Relaxed crystal structures

LaRuF7 (Cmmm), relaxed in r2SCAN+rVV10:
{"group": "Cmmm", "cell": {"a": 7.352, "b": 9.897, "c": 3.887}, "sites": [["La", "2a", 0, 0, 0], ["Ru", "2b", 0.5, 0, 0], ["F", "2c", 0.5, 0, 0.5], ["F", "4j", 0, 0.1321, 0.5], ["F", "8p", 0.194, 0.3731, 0]]}

LaRuF7 (P21), relaxed in r2SCAN+rVV10:
{"group": "P2_1", "cell": {"a": 6.052, "b": 5.631, "c": 8.447, "beta": 103.29}, "sites": [["La", "2a", 0.1527, 0.25, 0.1945], ["Ru", "2a", 0.6851, 0.7344, 0.2767], ["F", "2a", 0.6522, 0.713, 0.0507], ["F", "2a", 0.707, 0.7444, 0.5024], ["F", "2a", 0.864, 0.0236, 0.2901], ["F", "2a", 0.9634, 0.5512, 0.3185], ["F", "2a", 0.515, 0.4409, 0.2678], ["F", "2a", 0.403, 0.9149, 0.2426], ["F", "2a", 0.9161, 0.0796, -0.027]]}

LaRuF7 (P-1), relaxed in r2SCAN+rVV10:
{"group": "P-1", "cell": {"a": 4.647, "b": 7.498, "c": 7.242, "alpha": 76.76, "beta": 83.51, "gamma": 85.94}, "sites": [["La", "2i", 0.2602, 0.183, 0.8122], ["Ru", "2i", 0.8293, 0.3137, 0.3172], ["F", "2i", 0.2453, 0.9153, 0.096], ["F", "2i", 0.5748, 0.4732, 0.1701], ["F", "2i", 0.0836, 0.1728, 0.485], ["F", "2i", 0.0099, 0.5412, 0.315], ["F", "2i", 0.6378, 0.098, 0.2937], ["F", "2i", 0.0911, 0.2907, 0.0939], ["F", "2i", 0.5724, 0.3206, 0.5472]]}

LaRuF7 (P21/c), relaxed in r2SCAN+rVV10:
{"group": "P2_1/n", "cell": {"a": 4.545, "b": 7.159, "c": 14.314, "beta": 93.69}, "sites": [["La", "4e", 0.7608, 0.8572, 0.0964], ["Ru", "4e", 0.1908, 0.3908, 0.1622], ["F", "4e", 0.7486, 0.0801, 0.9667], ["F", "4e", 0.5077, 0.3076, 0.2431], ["F", "4e", 0.8852, 0.5077, 0.0889], ["F", "4e", 0.0219, 0.4658, 0.2775], ["F", "4e", 0.3664, 0.3043, 0.051], ["F", "4e", 0.9694, 0.1576, 0.1577], ["F", "4e", 0.386, 0.6318, 0.1512]]}

LaRuF7 (P212121), relaxed in r2SCAN+rVV10:
{"group": "P2_12_12_1", "cell": {"a": 7.177, "b": 7.815, "c": 7.792}, "sites": [["La", "4a", 0.1114, 0.1345, 0.088], ["Ru", "4a", 0.3872, 0.3794, 0.3931], ["F", "4a", 0.6312, 0.6541, 0.6028], ["F", "4a", 0.6449, 0.382, 0.3675], ["F", "4a", 0.3815, 0.624, 0.384], ["F", "4a", 0.4153, 0.3815, 0.6378], ["F", "4a", 0.1212, 0.3865, 0.3914], ["F", "4a", 0.3536, 0.1296, 0.3699], ["F", "4a", 0.3597, 0.3725, 0.1422]]}

LaRuF7 (P-1), relaxed in r2SCAN+rVV10:
{"group": "P-1", "cell": {"a": 6.684, "b": 4.712, "c": 8.129, "alpha": 87.7, "beta": 105.42, "gamma": 90.3}, "sites": [["La", "2i", 0.1744, 0.2221, 0.1887], ["Ru", "2i", 0.7156, 0.737, 0.287], ["F", "2i", 0.9137, 0.2613, 0.9246], ["F", "2i", 0.6842, 0.8622, 0.0511], ["F", "2i", 0.7444, 0.6094, 0.5231], ["F", "2i", 0.4512, 0.5556, 0.2132], ["F", "2i", 0.9874, 0.9051, 0.3502], ["F", "2i", 0.5524, 0.0424, 0.3269], ["F", "2i", 0.8529, 0.41, 0.2415]]}

LaRuF7 (P212121), relaxed in r2SCAN+rVV10:
{"group": "P2_12_12_1", "cell": {"a": 4.451, "b": 7.24, "c": 14.368}, "sites": [["La", "4a", 0.5975, 0.1007, 0.0982], ["Ru", "4a", 0.9253, 0.6385, 0.1627], ["F", "4a", 0.5998, 0.3289, 0.9715], ["F", "4a", 0.2605, 0.5613, 0.2322], ["F", "4a", 0.5926, 0.7391, 0.1008], ["F", "4a", 0.7617, 0.7047, 0.2837], ["F", "4a", 0.1019, 0.5587, 0.0467], ["F", "4a", 0.7433, 0.395, 0.1673], ["F", "4a", 0.0768, 0.8899, 0.142]]}

LaRuF7 (P21/c), relaxed in r2SCAN+rVV10:
{"group": "P2_1/n", "cell": {"a": 4.583, "b": 13.869, "c": 7.539, "beta": 95.79}, "sites": [["La", "4e", 0.7772, 0.9045, 0.1398], ["Ru", "4e", 0.1857, 0.1567, 0.3894], ["F", "4e", 0.7364, 0.0456, 0.9349], ["F", "4e", 0.4386, 0.0837, 0.549], ["F", "4e", 0.9203, 0.2455, 0.2737], ["F", "4e", 0.9711, 0.1692, 0.5984], ["F", "4e", 0.3778, 0.1386, 0.1734], ["F", "4e", 0.9396, 0.0459, 0.3174], ["F", "4e", 0.4246, 0.2713, 0.4424]]}

LaRuF7 (P2/c), relaxed in r2SCAN+rVV10:
{"group": "P2/c", "cell": {"a": 7.072, "b": 4.629, "c": 14.856, "beta": 103.85}, "sites": [["La", "4g", 0.1823, 0.7258, 0.0954], ["Ru", "4g", 0.6893, 0.1853, 0.1591], ["F", "4g", 0.9019, 0.7634, 0.96], ["F", "4g", 0.8278, 0.4522, 0.2448], ["F", "4g", 0.5183, 0.9209, 0.0847], ["F", "4g", 0.6771, 0.9681, 0.2693], ["F", "4g", 0.723, 0.3919, 0.0505], ["F", "4g", 0.9118, 0.944, 0.1525], ["F", "4g", 0.4565, 0.4164, 0.1551]]}

LaRuF7 (P21/c), relaxed in r2SCAN+rVV10:
{"group": "P2_1/n", "cell": {"a": 4.731, "b": 12.845, "c": 8.151, "beta": 92.15}, "sites": [["La", "4e", 0.7585, 0.0836, 0.1541], ["Ru", "4e", 0.7587, 0.1475, 0.6601], ["F", "4e", 0.2683, 0.0476, 0.057], ["F", "4e", 0.8814, 0.1532, 0.8877], ["F", "4e", 0.6356, 0.1387, 0.4285], ["F", "4e", 0.5845, 0.2805, 0.7047], ["F", "4e", 0.9199, 0.0097, 0.6473], ["F", "4e", 0.0669, 0.229, 0.5965], ["F", "4e", 0.4285, 0.0778, 0.7255]]}

LaRuF7 (Pna21), relaxed in r2SCAN+rVV10:
{"group": "Pna2_1", "cell": {"a": 13.117, "b": 7.841, "c": 4.711}, "sites": [["La", "4a", 0.0779, 0.1664, 0.75], ["Ru", "4a", 0.1603, 0.6638, 0.7663], ["F", "4a", 0.0442, 0.0711, 0.2747], ["F", "4a", 0.1495, 0.8944, 0.9062], ["F", "4a", 0.1602, 0.4304, 0.6245], ["F", "4a", 0.2869, 0.7281, 0.5841], ["F", "4a", 0.0337, 0.6113, 0.9472], ["F", "4a", 0.2453, 0.5979, 0.0704], ["F", "4a", 0.0816, 0.7326, 0.4453]]}

LaRuF7 (P21/c), relaxed in r2SCAN+rVV10:
{"group": "P2_1/c", "cell": {"a": 11.594, "b": 5.097, "c": 12.95, "beta": 133.02}, "sites": [["La", "4e", 1.0745, 0.2738, 0.4142], ["Ru", "4e", 0.7061, 0.7416, 0.2317], ["F", "4e", 0.757, 0.6495, 0.1197], ["F", "4e", 0.6801, 0.8482, 0.36], ["F", "4e", 0.9173, -0.0923, 0.377], ["F", "4e", 0.8422, 0.4413, 0.3766], ["F", "4e", 0.5244, 0.5576, 0.121], ["F", "4e", 0.6337, 1.0618, 0.1398], ["F", "4e", 0.9205, 0.162, 0.1746]]}

LaRuF7 (P21/c), relaxed in r2SCAN+rVV10:
{"group": "P2_1/n", "cell": {"a": 11.438, "b": 5.391, "c": 9.22, "beta": 105.44}, "sites": [["La", "4e", 0.2393, 0.2571, 0.4262], ["Ru", "4e", 0.9583, 0.7438, 0.2337], ["F", "4e", 0.2283, 0.1354, 0.1816], ["F", "4e", 0.049, 0.749, 0.0835], ["F", "4e", 0.8682, 0.7162, 0.3836], ["F", "4e", 0.829, 0.5622, 0.096], ["F", "4e", 0.0839, 0.9309, 0.3734], ["F", "4e", 0.8753, 0.0374, 0.1588], ["F", "4e", 0.0379, 0.4439, 0.3058]]}

LaRuF7 (P21/c), relaxed in r2SCAN+rVV10:
{"group": "P2_1/c", "cell": {"a": 4.77, "b": 6.681, "c": 15.809, "beta": 91.29}, "sites": [["La", "4e", 0.7722, 0.1145, 0.0932], ["Ru", "4e", 0.2564, 0.6237, 0.1422], ["F", "4e", 0.7433, 0.9356, 0.9632], ["F", "4e", 0.1505, 0.6612, 0.0238], ["F", "4e", 0.3708, 0.5958, 0.2606], ["F", "4e", 0.445, 0.3802, 0.1113], ["F", "4e", 0.0732, 0.8708, 0.1721], ["F", "4e", 0.9521, 0.4491, 0.1582], ["F", "4e", 0.578, 0.7782, 0.1205]]}

LaRuF7 (P21/c), relaxed in r2SCAN+rVV10:
{"group": "P2_1/c", "cell": {"a": 4.631, "b": 15.866, "c": 13.078, "beta": 92.15}, "sites": [["La", "4e", 0.1842, 0.1669, 0.3949], ["La", "4e", 0.3169, 0.7032, 0.3934], ["Ru", "4e", 0.2127, 0.0815, 0.8918], ["Ru", "4e", 0.3386, 0.0458, 0.6703], ["F", "4e", -0.0332, 0.5971, 0.7483], ["F", "4e", 0.0723, 0.5274, 0.3961], ["F", "4e", 0.0917, 0.7302, 0.2375], ["F", "4e", 0.1092, 0.635, 0.5488], ["F", "4e", 0.1235, 0.0753, 0.5481], ["F", "4e", 0.1395, 0.557, 0.1837], ["F", "4e", 0.1893, 0.2474, 0.0566], ["F", "4e", 0.3146, 0.6894, 0.0351], ["F", "4e", 0.3825, 0.0172, 0.3999], ["F", "4e", 0.3779, 0.1888, 0.8711], ["F", "4e", 0.4005, 0.148, 0.2353], ["F", "4e", 0.4053, 0.0812, 0.0243], ["F", "4e", 0.4699, 0.5305, 0.6903], ["F", "4e", 0.4643, 0.6486, 0.835]]}

LaRuF7 (P21/c), no spin, relaxed in r2SCAN+rVV10:
{"group": "P2_1/c", "cell": {"a": 4.716, "b": 15.605, "c": 12.606, "beta": 91.13}, "sites": [["La", "4e", 0.1852, 0.1649, 0.3902], ["La", "4e", 0.311, 0.6991, 0.4024], ["Ru", "4e", 0.2258, 0.0777, 0.8665], ["Ru", "4e", 0.339, 0.0497, 0.6858], ["F", "4e", 0.0065, 0.6026, 0.7615], ["F", "4e", 0.0895, 0.537, 0.386], ["F", "4e", 0.0892, 0.7273, 0.2436], ["F", "4e", 0.0898, 0.6274, 0.5674], ["F", "4e", 0.158, 0.0701, 0.5537], ["F", "4e", 0.1508, 0.5593, 0.1868], ["F", "4e", 0.1862, 0.2429, 0.0478], ["F", "4e", 0.311, 0.6876, 0.0381], ["F", "4e", 0.3693, 0.0051, 0.3865], ["F", "4e", 0.381, 0.1917, 0.8573], ["F", "4e", 0.3995, 0.1452, 0.2271], ["F", "4e", 0.399, 0.0756, 0.0012], ["F", "4e", 0.4283, 0.5227, 0.6855], ["F", "4e", 0.4723, 0.6571, 0.8314]]}
